Relaxed structures from a DFT study of NH2 on S's site in free-standing monolayer 2H-WS2

They can include metastable forms and reference structures, such as a clean host or a free molecule. Learned potentials proposed many of the starting structures, and made any amorphous part.

A slab (H2NS71W36, net moment 1 μB), relaxed in HSE06:
110
Lattice="18.9535 0 0 -9.4768 16.4142 0 0 0 19" pbc="T T F"
S 3.221 1.793 7.534
S 1.584 4.628 7.534
S 6.343 1.817 7.6
S 9.487 1.821 7.623
S 12.641 1.823 7.637
S 4.758 4.571 7.586
S 7.915 4.563 7.613
S 11.068 4.562 7.635
S -0.014 7.294 7.628
S 3.166 7.32 7.6
S 6.33 7.308 7.613
S 9.489 7.302 7.633
S 12.643 7.296 7.649
S -1.588 10.027 7.642
S 1.573 10.035 7.625
S 4.742 10.041 7.623
S 7.906 10.04 7.635
S 11.061 10.036 7.649
S -3.167 12.761 7.642
S -0.006 12.763 7.633
S 3.157 12.768 7.63
S 6.32 12.771 7.637
S -4.746 15.49 7.628
S -1.579 15.495 7.625
S 1.58 15.499 7.63
S 4.739 15.502 7.638
S -0.011 1.817 7.652
S 15.804 1.827 7.66
S -1.592 4.52 7.657
S 14.223 4.559 7.652
S -3.16 7.281 7.655
S -4.742 10.029 7.653
S -6.331 12.772 7.654
S 9.48 12.773 7.652
S -7.938 15.511 7.657
S 7.905 15.508 7.66
W 1.662 2.783 9.009
W 4.753 2.735 9.135
W 3.166 5.484 9.135
W 3.146 0.011 9.171
W 6.318 0.004 9.174
W 9.475 -0.001 9.184
W 18.928 0.022 9.24
W 7.902 2.737 9.171
W 11.056 2.735 9.19
W 14.207 2.734 9.206
W 17.381 2.702 9.24
W -3.151 5.456 9.218
W 0.003 5.455 9.171
W 6.326 5.476 9.16
W 9.481 5.473 9.185
W 12.639 5.471 9.205
W -4.736 8.203 9.211
W -1.579 8.202 9.2
W 1.583 8.205 9.174
W 4.742 8.21 9.171
W 7.901 8.21 9.185
W 11.059 8.209 9.203
W -6.32 10.947 9.211
W -3.16 10.942 9.205
W -0.002 10.94 9.192
W 3.157 10.941 9.183
W 6.317 10.943 9.189
W 9.478 10.945 9.205
W -7.906 13.693 9.217
W -4.742 13.681 9.2
W -1.583 13.678 9.192
W 1.576 13.676 9.189
W 4.734 13.676 9.193
W 7.892 13.672 9.206
W 3.155 16.411 9.193
W 6.308 16.408 9.207
N -0.331 1.632 10.657
S 6.309 1.834 10.72
S 9.469 1.824 10.74
S 3.128 1.857 10.676
S 1.593 4.515 10.676
S 4.737 4.559 10.696
S 7.892 4.56 10.73
S 0.014 7.278 10.736
S 3.164 7.282 10.72
S 6.316 7.29 10.73
S 9.472 7.292 10.749
S 1.582 10.021 10.741
S 4.735 10.024 10.739
S -0.002 12.765 10.748
S 3.153 12.76 10.746
S -4.746 15.523 10.736
S -1.587 15.509 10.741
S 1.571 15.5 10.746
S 12.622 1.818 10.754
S 15.76 1.816 10.772
S -1.548 4.542 10.768
S 11.05 4.557 10.751
S 14.212 4.556 10.769
S -3.15 7.289 10.767
S 12.634 7.293 10.765
S -4.737 10.031 10.767
S -1.574 10.028 10.758
S 7.892 10.027 10.751
S 11.054 10.03 10.765
S -6.318 12.777 10.767
S -3.159 12.772 10.757
S 6.306 12.757 10.754
S 9.472 12.765 10.769
S -7.897 15.538 10.767
S 4.724 15.494 10.757
S 7.874 15.476 10.771
H 0.48 2.1 11.047
H 18.087 1.324 11.466

A slab (H2NS71W36, net moment 1 μB), relaxed in HSE06:
110
Lattice="18.9535 0 0 -9.4768 16.4142 0 0 0 19" pbc="T T F"
S -0.007 1.824 7.356
S 3.166 1.827 7.433
S 12.61 1.811 7.434
S 1.584 4.563 7.44
S 14.211 4.587 7.429
S -7.898 15.493 7.436
S 6.316 1.825 7.464
S 9.467 1.821 7.466
S 15.802 1.818 7.481
S -1.581 4.549 7.454
S 4.739 4.562 7.466
S 7.892 4.561 7.47
S 11.049 4.564 7.461
S -3.155 7.29 7.472
S 0.002 7.3 7.465
S 3.161 7.294 7.474
S 6.316 7.297 7.478
S 9.473 7.3 7.474
S 12.634 7.305 7.466
S -4.736 10.03 7.475
S -1.576 10.03 7.477
S 1.584 10.033 7.481
S 4.74 10.032 7.485
S 7.895 10.032 7.48
S 11.057 10.032 7.474
S -6.318 12.764 7.468
S -3.154 12.763 7.473
S 0.006 12.765 7.481
S 3.166 12.77 7.488
S 6.318 12.769 7.482
S 9.477 12.763 7.468
S -4.73 15.496 7.453
S -1.575 15.499 7.471
S 1.586 15.499 7.48
S 4.753 15.506 7.489
S 7.889 15.501 7.461
W 14.185 2.755 8.944
W 0.01 0.041 8.968
W 3.155 0.002 8.995
W 6.315 0 9.021
W 9.477 0.002 9.029
W 12.647 0.007 9.031
W -1.524 2.707 8.999
W 1.547 2.71 8.96
W 4.726 2.733 9.015
W 7.892 2.735 9.026
W 11.052 2.735 9.014
W 0.003 5.462 9.007
W 3.152 5.459 9.021
W 6.314 5.469 9.03
W 9.474 5.472 9.026
W 12.636 5.476 9.013
W 15.802 5.452 9.018
W -4.737 8.203 9.029
W -1.577 8.201 9.029
W 1.58 8.202 9.031
W 4.737 8.204 9.038
W 7.897 8.207 9.036
W 11.057 8.208 9.031
W -6.317 10.945 9.031
W -3.157 10.941 9.033
W 0.002 10.941 9.038
W 3.162 10.943 9.043
W 6.321 10.946 9.042
W 9.48 10.944 9.033
W -7.899 13.689 9.018
W -4.739 13.68 9.023
W -1.578 13.679 9.033
W 1.583 13.68 9.041
W 4.747 13.684 9.046
W 7.909 13.682 9.026
W 15.819 0.006 9.056
N 0.025 1.818 10.067
S 3.111 1.821 10.55
S 6.303 1.823 10.579
S 9.478 1.828 10.583
S 12.66 1.843 10.562
S -1.551 4.528 10.567
S 1.558 4.508 10.557
S 4.728 4.549 10.581
S 14.22 4.534 10.556
S 7.895 4.557 10.586
S 11.06 4.558 10.573
S -3.155 7.275 10.581
S 0.001 7.278 10.58
S 3.153 7.278 10.588
S 6.317 7.29 10.593
S 9.479 7.292 10.589
S 12.638 7.288 10.584
S -4.738 10.027 10.589
S -1.58 10.024 10.592
S 1.58 10.024 10.595
S 4.741 10.028 10.599
S 7.902 10.032 10.595
S 11.06 10.032 10.59
S -6.322 12.778 10.582
S -3.163 12.769 10.587
S -0.001 12.767 10.596
S 3.162 12.769 10.6
S 6.333 12.775 10.597
S 9.487 12.774 10.585
S -7.912 15.545 10.556
S -4.751 15.511 10.57
S -1.583 15.507 10.585
S 1.584 15.512 10.59
S 4.743 15.511 10.6
S 7.954 15.52 10.569
S 15.987 1.775 10.726
H 0.046 1.816 11.079
H 16.914 1.269 11.644

A slab (H2NS71W36, charge -1), relaxed in r2SCAN+rVV10:
110
Lattice="19.0199 0 0 -9.5099 16.4717 0 0 0 19" pbc="T T F"
S 3.232 1.802 7.47
S 6.366 1.824 7.543
S 1.592 4.639 7.471
S 4.778 4.588 7.527
S 3.178 7.345 7.544
S -0.029 1.813 7.572
S 9.521 1.827 7.574
S 12.685 1.827 7.591
S 15.868 1.83 7.628
S -1.593 4.522 7.617
S 7.946 4.579 7.564
S 11.111 4.578 7.592
S 14.279 4.571 7.612
S -3.168 7.296 7.614
S -0.013 7.321 7.57
S 6.354 7.335 7.564
S 9.525 7.329 7.59
S 12.69 7.32 7.609
S -4.759 10.063 7.61
S -1.595 10.06 7.594
S 1.579 10.071 7.573
S 4.759 10.075 7.575
S 7.936 10.078 7.593
S 11.1 10.074 7.609
S -6.36 12.825 7.614
S -3.179 12.803 7.594
S -0.006 12.806 7.583
S 3.168 12.812 7.582
S 6.341 12.816 7.591
S 9.514 12.824 7.612
S -4.758 15.543 7.568
S -1.582 15.546 7.572
S -7.974 15.575 7.617
S 1.586 15.552 7.582
S 4.757 15.556 7.594
S 7.936 15.572 7.629
W 1.638 2.771 8.926
W 3.171 0.029 9.108
W 6.34 0.002 9.121
W 4.765 2.744 9.075
W 7.928 2.744 9.124
W 11.094 2.741 9.148
W 0.024 5.474 9.11
W 3.175 5.498 9.076
W 6.348 5.494 9.111
W 9.516 5.491 9.144
W 1.588 8.233 9.122
W 4.756 8.237 9.125
W 7.929 8.239 9.144
W -0.002 10.977 9.146
W 3.167 10.978 9.139
W 6.336 10.981 9.149
W -1.588 13.725 9.145
W 1.58 13.722 9.144
W -0.003 16.469 9.138
W -0.035 0.066 9.222
W -1.547 2.681 9.221
W 14.253 2.741 9.167
W -3.156 5.464 9.182
W 12.688 5.487 9.168
W -4.748 8.23 9.173
W -1.579 8.228 9.156
W 11.1 8.238 9.165
W -6.341 10.989 9.173
W -3.17 10.98 9.163
W 9.511 10.989 9.168
W -4.757 13.734 9.155
W 4.748 13.723 9.153
W 7.916 13.717 9.168
W -7.94 13.752 9.182
W 3.164 16.465 9.153
W 6.324 16.461 9.175
S 3.108 1.873 10.615
S 1.593 4.495 10.614
S 4.748 4.57 10.644
N -0.412 1.594 10.726
S 6.321 1.839 10.673
S 9.497 1.828 10.699
S 12.661 1.821 10.72
S 15.809 1.82 10.739
S -1.528 4.55 10.733
S 7.916 4.573 10.688
S 11.089 4.57 10.715
S 14.267 4.566 10.737
S -3.153 7.309 10.73
S 0.022 7.295 10.688
S 3.169 7.298 10.674
S 6.335 7.312 10.688
S 9.505 7.317 10.713
S 12.682 7.318 10.731
S -4.751 10.068 10.731
S -1.577 10.061 10.718
S 1.587 10.052 10.698
S 4.748 10.054 10.7
S 7.918 10.062 10.715
S 11.094 10.068 10.731
S -6.341 12.832 10.729
S -3.169 12.819 10.718
S -0.003 12.808 10.708
S 3.16 12.801 10.707
S 6.323 12.799 10.721
S 9.504 12.817 10.737
S 4.734 15.544 10.726
S 7.898 15.526 10.739
S -7.916 15.619 10.732
S -4.765 15.587 10.687
S -1.595 15.563 10.697
S 1.572 15.551 10.707
H 0.409 2.066 11.077
H 18.059 1.276 11.53

A slab (H2NS71W36, charge -1), relaxed in r2SCAN+rVV10:
110
Lattice="19.0199 0 0 -9.5099 16.4717 0 0 0 19" pbc="T T F"
S -0.012 1.825 7.342
S 3.174 1.831 7.427
S 12.648 1.818 7.404
S 15.874 1.812 7.435
S -1.591 4.559 7.441
S 1.587 4.575 7.432
S 11.085 4.581 7.447
S 14.258 4.601 7.403
S -7.926 15.545 7.429
S -4.748 15.549 7.448
S 6.336 1.831 7.458
S 9.498 1.828 7.453
S 4.753 4.577 7.462
S 7.918 4.577 7.464
S -3.168 7.315 7.457
S -0.001 7.322 7.457
S 3.17 7.319 7.47
S 6.337 7.324 7.475
S 9.505 7.326 7.468
S 12.677 7.33 7.454
S -4.754 10.066 7.467
S -1.583 10.065 7.47
S 1.589 10.069 7.476
S 4.756 10.07 7.482
S 7.922 10.07 7.478
S 11.095 10.067 7.47
S -6.341 12.808 7.463
S -3.167 12.807 7.466
S 0.004 12.809 7.473
S 3.181 12.821 7.483
S 6.34 12.818 7.477
S 9.51 12.809 7.463
S -1.584 15.552 7.461
S 1.589 15.552 7.463
S 4.779 15.569 7.482
S 7.906 15.564 7.464
W 14.256 2.74 8.892
W 0.011 0.039 8.965
W 3.164 0.001 8.993
W 6.336 -0.001 9.018
W 9.51 0.001 9.02
W 12.683 0.025 9.01
W -1.547 2.692 8.999
W 1.546 2.717 8.956
W 4.74 2.74 9.014
W 7.921 2.743 9.023
W 11.096 2.742 8.999
W -0.001 5.474 9.001
W 3.158 5.475 9.019
W 6.335 5.487 9.03
W 9.507 5.49 9.021
W 12.684 5.489 8.997
W 15.842 5.463 8.997
W -1.587 8.227 9.024
W 1.582 8.23 9.029
W 4.751 8.233 9.039
W 7.924 8.237 9.037
W 11.098 8.234 9.029
W 14.267 8.229 9.021
W -6.339 10.981 9.03
W -3.17 10.978 9.031
W 0 10.979 9.036
W 3.172 10.985 9.042
W 6.342 10.988 9.042
W 9.515 10.984 9.034
W -7.927 13.737 9.018
W -4.756 13.727 9.021
W -1.585 13.726 9.029
W 1.586 13.731 9.035
W 4.768 13.74 9.045
W 7.938 13.732 9.023
W 15.883 0.051 9.077
N 0.02 1.818 10.062
S 12.736 1.858 10.545
S 14.276 4.509 10.536
S 3.116 1.827 10.553
S 6.326 1.828 10.581
S 9.521 1.833 10.579
S -1.563 4.533 10.56
S 1.555 4.518 10.559
S 4.741 4.563 10.583
S 7.925 4.571 10.588
S 11.106 4.569 10.564
S -3.171 7.287 10.574
S -0.005 7.297 10.578
S 3.159 7.302 10.591
S 6.338 7.315 10.597
S 9.514 7.315 10.592
S 12.688 7.302 10.582
S -4.754 10.058 10.59
S -1.588 10.056 10.593
S 1.583 10.06 10.596
S 4.755 10.066 10.602
S 7.93 10.069 10.599
S 11.1 10.064 10.594
S -6.344 12.822 10.585
S -3.174 12.813 10.589
S -0.002 12.813 10.596
S 3.174 12.822 10.6
S 6.357 12.828 10.602
S 9.52 12.821 10.591
S -7.941 15.602 10.56
S -4.768 15.565 10.573
S -1.587 15.562 10.585
S 1.595 15.575 10.581
S 4.755 15.584 10.599
S 7.987 15.584 10.58
S 16.116 1.769 10.796
H 0.003 1.796 11.082
H 17.175 1.272 11.658

A slab (H2NS71W36, charge -1, net moment 2 μB), relaxed in r2SCAN+rVV10:
110
Lattice="19.0199 0 0 -9.5099 16.4717 0 0 0 19" pbc="T T F"
S 0.001 1.767 7.628
S 3.191 1.821 7.732
S 15.83 1.821 7.733
S -1.6 4.591 7.746
S 1.601 4.591 7.746
S 0.001 7.393 7.729
S -7.912 15.518 7.74
S 7.913 15.518 7.74
S 6.342 1.832 7.795
S 9.511 1.831 7.803
S 12.679 1.832 7.795
S 4.76 4.576 7.791
S 7.927 4.573 7.808
S 11.094 4.573 7.808
S 14.262 4.576 7.791
S -3.172 7.328 7.793
S 3.174 7.328 7.793
S 6.34 7.318 7.807
S 9.511 7.315 7.812
S 12.681 7.318 7.807
S -4.754 10.063 7.803
S -1.587 10.081 7.798
S 1.589 10.081 7.799
S 4.756 10.063 7.803
S 7.925 10.055 7.806
S 11.096 10.055 7.806
S -6.335 12.797 7.791
S -3.167 12.812 7.794
S 0.001 12.818 7.798
S 3.169 12.812 7.794
S 6.336 12.797 7.791
S 9.511 12.789 7.786
S -4.742 15.546 7.776
S 4.745 15.546 7.777
S -1.58 15.558 7.797
S 1.582 15.558 7.797
H 0 3.674 9.203
W 3.162 -0.001 9.31
W 6.337 0 9.349
W 12.685 0 9.35
W 15.86 0 9.31
W 1.569 2.664 9.266
W 4.732 2.733 9.34
W 14.289 2.734 9.34
W 17.452 2.664 9.266
W -3.166 5.488 9.339
W 3.168 5.488 9.339
W 0.001 5.626 9.313
W -1.569 8.241 9.349
W 1.57 8.241 9.349
W -4.754 13.725 9.348
W 4.756 13.725 9.349
W 7.929 13.723 9.337
W 11.092 13.723 9.336
W 9.511 16.466 9.256
W 9.511 0.003 9.361
W 7.924 2.741 9.364
W 11.097 2.741 9.364
W 6.336 5.486 9.363
W 9.511 5.486 9.371
W 12.685 5.486 9.363
W -4.751 8.233 9.363
W 4.752 8.233 9.363
W 7.923 8.23 9.37
W 11.098 8.23 9.37
W -3.172 10.991 9.36
W 0.001 10.991 9.358
W 3.173 10.991 9.36
W 6.342 10.977 9.362
W 9.511 10.975 9.361
W 12.68 10.977 9.362
W -1.588 13.729 9.358
W 1.589 13.729 9.358
N 0.001 1.756 10.358
S 3.115 1.816 10.883
S 6.318 1.828 10.91
S 9.511 1.827 10.925
S 12.703 1.828 10.91
S 15.907 1.816 10.883
S -1.556 4.53 10.865
S 1.558 4.529 10.865
S 4.734 4.561 10.906
S 7.919 4.569 10.927
S 11.102 4.569 10.927
S 14.287 4.562 10.906
S -3.157 7.31 10.91
S 3.158 7.31 10.91
S 6.332 7.314 10.926
S 9.511 7.316 10.931
S 12.689 7.314 10.926
S 0.001 7.355 10.944
S -4.751 10.065 10.922
S -1.585 10.071 10.915
S 1.587 10.071 10.915
S 4.753 10.065 10.922
S 7.925 10.066 10.926
S 11.096 10.066 10.926
S -6.345 12.821 10.91
S -3.175 12.82 10.919
S 0.001 12.818 10.92
S 3.177 12.82 10.919
S 6.347 12.821 10.91
S 9.511 12.819 10.906
S -7.952 15.588 10.866
S -4.776 15.564 10.895
S -1.591 15.561 10.917
S 1.593 15.561 10.917
S 4.778 15.564 10.895
S 7.954 15.588 10.866
H 0.001 1.754 11.372

A slab (H2NS71W36, charge -1), relaxed in HSE06:
110
Lattice="18.9535 0 0 -9.4768 16.4142 0 0 0 19" pbc="T T F"
S 3.226 1.792 7.475
S 6.346 1.817 7.548
S 1.585 4.63 7.477
S 4.763 4.573 7.532
S 3.167 7.321 7.548
S -0.033 1.805 7.585
S 9.489 1.821 7.579
S 12.642 1.821 7.597
S 15.812 1.823 7.636
S -1.588 4.504 7.627
S 7.919 4.564 7.569
S 11.073 4.563 7.597
S 14.229 4.556 7.618
S -3.157 7.271 7.621
S -0.013 7.297 7.576
S 6.333 7.311 7.569
S 9.492 7.304 7.595
S 12.646 7.295 7.614
S -4.743 10.028 7.616
S -1.589 10.025 7.6
S 1.573 10.037 7.578
S 4.743 10.041 7.58
S 7.909 10.044 7.598
S 11.062 10.04 7.614
S -6.338 12.781 7.62
S -3.168 12.759 7.6
S -0.006 12.762 7.588
S 3.157 12.768 7.588
S 6.319 12.773 7.598
S 9.481 12.781 7.619
S -7.949 15.523 7.627
S -4.741 15.488 7.574
S -1.576 15.492 7.577
S 1.58 15.498 7.587
S 4.739 15.502 7.6
S 7.907 15.518 7.637
W 1.635 2.764 8.923
W 3.162 0.027 9.11
W 6.319 0.002 9.122
W 4.751 2.736 9.076
W 7.901 2.736 9.124
W 11.055 2.732 9.149
W 0.024 5.458 9.112
W 3.166 5.48 9.076
W 6.327 5.476 9.111
W 9.483 5.473 9.144
W 1.583 8.205 9.123
W 4.74 8.209 9.125
W 7.902 8.211 9.144
W -0.002 10.939 9.147
W 3.156 10.94 9.139
W 6.315 10.943 9.15
W -1.582 13.677 9.146
W 1.574 13.674 9.145
W -0.003 16.412 9.138
W 18.913 0.06 9.228
W 14.203 2.732 9.17
W 17.404 2.671 9.228
W -3.145 5.446 9.185
W 12.643 5.469 9.169
W -4.732 8.202 9.174
W -1.574 8.2 9.157
W 11.061 8.21 9.166
W -3.159 10.942 9.164
W -6.319 10.951 9.174
W 9.479 10.951 9.169
W -7.912 13.703 9.185
W -4.74 13.686 9.156
W 4.73 13.675 9.154
W 7.889 13.67 9.171
W 3.152 16.408 9.154
W 6.299 16.403 9.178
S 3.101 1.87 10.611
S 1.591 4.482 10.61
S 4.732 4.555 10.639
N -0.42 1.583 10.722
S 6.3 1.834 10.668
S 9.464 1.823 10.695
S 12.616 1.815 10.716
S 15.748 1.813 10.739
S -1.523 4.54 10.73
S 7.889 4.558 10.683
S 11.05 4.555 10.711
S 14.216 4.552 10.735
S -3.142 7.285 10.727
S 0.023 7.271 10.685
S 3.159 7.273 10.669
S 6.313 7.287 10.684
S 9.472 7.292 10.708
S 12.638 7.293 10.727
S -4.734 10.033 10.728
S -1.571 10.026 10.714
S 1.581 10.017 10.694
S 4.732 10.02 10.696
S 7.891 10.027 10.711
S 11.056 10.033 10.727
S -6.317 12.786 10.727
S -3.158 12.775 10.714
S -0.004 12.764 10.704
S 3.148 12.756 10.704
S 6.301 12.754 10.717
S 9.471 12.771 10.735
S -4.746 15.533 10.684
S -1.589 15.51 10.693
S 1.566 15.497 10.703
S 4.715 15.488 10.723
S 7.866 15.469 10.74
S -7.884 15.563 10.728
H 0.399 2.057 11.068
H 17.986 1.269 11.525

A slab (H2NS71W36, charge -1), relaxed in HSE06:
110
Lattice="18.9535 0 0 -9.4768 16.4142 0 0 0 19" pbc="T T F"
S -0.013 1.819 7.348
S 3.162 1.825 7.423
S 9.463 1.821 7.443
S 12.597 1.808 7.391
S 15.824 1.803 7.434
S -1.585 4.538 7.441
S 1.581 4.559 7.429
S 11.044 4.567 7.437
S 14.209 4.591 7.391
S -3.157 7.29 7.449
S 12.632 7.306 7.444
S -7.899 15.491 7.425
S -4.731 15.495 7.441
S 6.313 1.825 7.451
S 4.735 4.561 7.455
S 7.889 4.562 7.456
S -0.001 7.296 7.452
S 3.158 7.294 7.465
S 6.313 7.299 7.468
S 9.471 7.302 7.46
S -4.737 10.031 7.459
S -1.577 10.03 7.463
S 1.584 10.034 7.47
S 4.739 10.035 7.476
S 7.893 10.035 7.471
S 11.055 10.032 7.462
S -6.319 12.764 7.456
S -3.156 12.762 7.459
S 0.005 12.764 7.466
S 3.171 12.777 7.478
S 6.317 12.774 7.473
S 9.477 12.764 7.458
S -1.579 15.497 7.453
S 1.583 15.497 7.455
S 4.767 15.518 7.481
S 7.879 15.511 7.464
W 14.202 2.732 8.869
W 0.014 0.038 8.961
W 3.155 0 8.983
W 6.315 -0.001 9.006
W 9.476 0.001 9.007
W 12.636 0.025 8.997
W -1.541 2.681 9
W 1.543 2.708 8.951
W 4.725 2.732 9.003
W 7.892 2.734 9.01
W 11.055 2.734 8.983
W 15.785 5.447 8.985
W -0.001 5.456 8.993
W 3.148 5.457 9.01
W 6.312 5.469 9.018
W 9.473 5.472 9.007
W 12.639 5.47 8.982
W -1.582 8.199 9.013
W 1.576 8.202 9.019
W 4.734 8.205 9.028
W 7.896 8.208 9.025
W 11.058 8.205 9.015
W 14.216 8.201 9.008
W -6.317 10.943 9.018
W -3.159 10.94 9.019
W 0 10.941 9.025
W 3.16 10.948 9.032
W 9.481 10.945 9.023
W 6.32 10.95 9.032
W -7.898 13.688 9.008
W -4.739 13.679 9.01
W -1.58 13.678 9.017
W 1.581 13.684 9.024
W 4.751 13.692 9.037
W 7.91 13.682 9.015
W 15.83 0.049 9.074
N 0.025 1.811 10.055
S 3.11 1.82 10.539
S 12.692 1.856 10.523
S -1.563 4.526 10.547
S 1.551 4.505 10.547
S 14.224 4.489 10.514
S 11.067 4.553 10.545
S -7.908 15.543 10.547
S 6.306 1.822 10.564
S 9.488 1.828 10.56
S 4.726 4.548 10.568
S 7.898 4.555 10.57
S -3.162 7.263 10.557
S -0.006 7.274 10.564
S 3.148 7.278 10.576
S 6.316 7.29 10.581
S 9.481 7.289 10.574
S 12.643 7.276 10.563
S -4.738 10.022 10.573
S -1.583 10.021 10.576
S 1.577 10.025 10.582
S 4.738 10.031 10.588
S 7.902 10.033 10.584
S 11.061 10.028 10.577
S -6.32 12.775 10.569
S -3.163 12.768 10.573
S -0.002 12.77 10.58
S 3.162 12.778 10.586
S 6.333 12.782 10.588
S 9.488 12.774 10.576
S -4.749 15.51 10.557
S -1.581 15.508 10.567
S 1.588 15.523 10.564
S 4.733 15.532 10.585
S 7.961 15.522 10.567
S 16.075 1.752 10.807
H 0.023 1.794 11.07
H 17.112 1.246 11.652

A slab (H2NS71W36, charge -2, net moment 1 μB), relaxed in r2SCAN+rVV10:
110
Lattice="19.0199 0 0 -9.5099 16.4717 0 0 0 19" pbc="T T F"
S -0.026 1.814 7.55
S 3.228 1.805 7.462
S 6.365 1.825 7.539
S 1.593 4.637 7.462
S 4.776 4.587 7.525
S 3.179 7.344 7.539
S 9.52 1.828 7.574
S 12.687 1.828 7.589
S 15.871 1.833 7.628
S -1.592 4.519 7.616
S 7.945 4.58 7.561
S 11.111 4.579 7.593
S 14.279 4.572 7.61
S -3.167 7.296 7.611
S -0.014 7.321 7.566
S 6.354 7.335 7.562
S 9.524 7.328 7.589
S 12.691 7.321 7.609
S -4.76 10.063 7.61
S -1.594 10.06 7.593
S 1.579 10.072 7.57
S 4.759 10.074 7.574
S 7.937 10.077 7.593
S 11.101 10.075 7.609
S -6.359 12.825 7.611
S -3.179 12.805 7.593
S -0.006 12.807 7.581
S 3.17 12.813 7.582
S 6.342 12.818 7.59
S 9.514 12.824 7.611
S -4.76 15.543 7.566
S -1.582 15.547 7.57
S -7.976 15.578 7.616
S 1.587 15.554 7.582
S 4.758 15.557 7.594
S 7.939 15.573 7.628
W 1.63 2.769 8.917
W 3.171 0.034 9.1
W 6.338 0.005 9.116
W 4.762 2.741 9.069
W 7.924 2.746 9.12
W 11.096 2.74 9.145
W 0.03 5.472 9.101
W 3.17 5.497 9.069
W 6.349 5.495 9.107
W 9.513 5.492 9.14
W 1.589 8.23 9.116
W 4.756 8.233 9.12
W 7.928 8.236 9.14
W -0.003 10.978 9.142
W 3.166 10.976 9.134
W 6.336 10.984 9.145
W -1.588 13.724 9.141
W 1.579 13.722 9.14
W 4.751 13.722 9.15
W -0.005 16.47 9.134
W 3.165 16.469 9.149
W -0.037 0.085 9.215
W -1.53 2.67 9.214
W 14.253 2.743 9.164
W -3.157 5.467 9.178
W 12.689 5.487 9.164
W -4.744 8.229 9.17
W -1.581 8.227 9.151
W 11.099 8.237 9.162
W -6.34 10.993 9.17
W -3.169 10.981 9.16
W 9.512 10.99 9.165
W -7.938 13.748 9.178
W -4.76 13.733 9.151
W 7.918 13.716 9.164
W 6.327 16.463 9.172
S 3.104 1.875 10.608
S 1.591 4.494 10.608
S 4.745 4.569 10.635
N -0.404 1.597 10.732
S 6.318 1.841 10.667
S 9.495 1.829 10.692
S 12.664 1.822 10.715
S 15.814 1.824 10.731
S -1.524 4.546 10.721
S 7.915 4.573 10.683
S 11.088 4.571 10.708
S 14.268 4.567 10.732
S -3.151 7.309 10.725
S 0.022 7.292 10.679
S 3.169 7.295 10.667
S 6.334 7.312 10.683
S 9.504 7.317 10.707
S 12.684 7.318 10.724
S -4.751 10.068 10.725
S -1.576 10.059 10.711
S 1.586 10.051 10.69
S 4.747 10.052 10.692
S 7.919 10.061 10.708
S 11.095 10.07 10.724
S -6.34 12.833 10.725
S -3.17 12.821 10.711
S -0.004 12.808 10.701
S 3.161 12.801 10.7
S 6.325 12.8 10.715
S 9.505 12.817 10.732
S 4.735 15.544 10.719
S 7.903 15.528 10.731
S -7.919 15.623 10.72
S -4.768 15.589 10.679
S -1.597 15.564 10.69
S 1.572 15.553 10.7
H 0.417 2.071 11.08
H 18.067 1.28 11.538

A slab (H2NS71W36, charge -2, net moment 1 μB), relaxed in r2SCAN+rVV10:
110
Lattice="19.0199 0 0 -9.5099 16.4717 0 0 0 19" pbc="T T F"
S -0.014 1.827 7.338
S 3.172 1.832 7.427
S 12.648 1.82 7.404
S 15.869 1.815 7.427
S -1.594 4.559 7.44
S 1.586 4.576 7.431
S 14.255 4.598 7.403
S -7.928 15.545 7.429
S 6.336 1.832 7.463
S 9.498 1.829 7.456
S 4.753 4.579 7.466
S 7.917 4.577 7.468
S 11.085 4.58 7.452
S -3.169 7.315 7.459
S -0.003 7.324 7.457
S 3.168 7.32 7.474
S 6.336 7.324 7.48
S 9.504 7.326 7.472
S 12.675 7.329 7.456
S -4.755 10.066 7.47
S -1.585 10.065 7.473
S 1.589 10.07 7.48
S 4.754 10.071 7.487
S 7.92 10.069 7.483
S 11.093 10.065 7.475
S -6.344 12.808 7.467
S -3.167 12.807 7.47
S 0.004 12.811 7.477
S 3.179 12.822 7.486
S 6.337 12.818 7.48
S 9.508 12.809 7.465
S -4.749 15.551 7.451
S -1.585 15.553 7.465
S 1.589 15.552 7.467
S 4.778 15.572 7.486
S 7.902 15.564 7.464
W 14.258 2.738 8.893
W 0.008 0.042 8.96
W 3.161 0.004 8.991
W 6.335 0.001 9.019
W 9.511 0.004 9.022
W 12.681 0.031 9.009
W 1.543 2.718 8.951
W 4.736 2.739 9.014
W 7.922 2.745 9.024
W 11.098 2.74 9
W 17.465 2.688 8.992
W -0.002 5.477 8.998
W 3.153 5.475 9.019
W 6.335 5.489 9.032
W 9.505 5.491 9.024
W 12.687 5.489 8.998
W 15.837 5.462 8.995
W -1.587 8.226 9.023
W 1.578 8.229 9.029
W 4.75 8.233 9.041
W 7.923 8.235 9.039
W 11.096 8.231 9.03
W 14.264 8.227 9.022
W -6.341 10.981 9.031
W -3.17 10.979 9.032
W -0.002 10.981 9.037
W 3.17 10.989 9.043
W 6.34 10.991 9.044
W 9.513 10.987 9.035
W -7.931 13.737 9.017
W -4.757 13.727 9.022
W -1.586 13.726 9.031
W 1.587 13.73 9.037
W 4.766 13.738 9.045
W 7.935 13.732 9.022
W 15.884 0.062 9.074
N 0.015 1.821 10.053
S 3.11 1.828 10.55
S 12.736 1.859 10.546
S 14.276 4.509 10.535
S 6.325 1.829 10.578
S 9.521 1.835 10.579
S -1.566 4.53 10.553
S 1.551 4.516 10.554
S 4.738 4.564 10.58
S 7.923 4.571 10.587
S 11.107 4.568 10.562
S -3.171 7.285 10.57
S -0.007 7.296 10.576
S 3.156 7.302 10.588
S 6.336 7.315 10.597
S 9.513 7.315 10.592
S 12.687 7.301 10.581
S -4.755 10.058 10.588
S -1.59 10.054 10.591
S 1.582 10.059 10.595
S 4.753 10.068 10.601
S 7.927 10.069 10.597
S 11.098 10.062 10.592
S -6.347 12.822 10.582
S -3.175 12.813 10.588
S -0.002 12.815 10.595
S 3.173 12.824 10.6
S 6.356 12.83 10.6
S 9.518 12.824 10.589
S -7.946 15.603 10.555
S -4.771 15.567 10.569
S -1.588 15.563 10.583
S 1.596 15.576 10.58
S 4.757 15.588 10.594
S 7.984 15.587 10.575
S 16.109 1.776 10.791
H -0.007 1.799 11.073
H 17.178 1.288 11.662
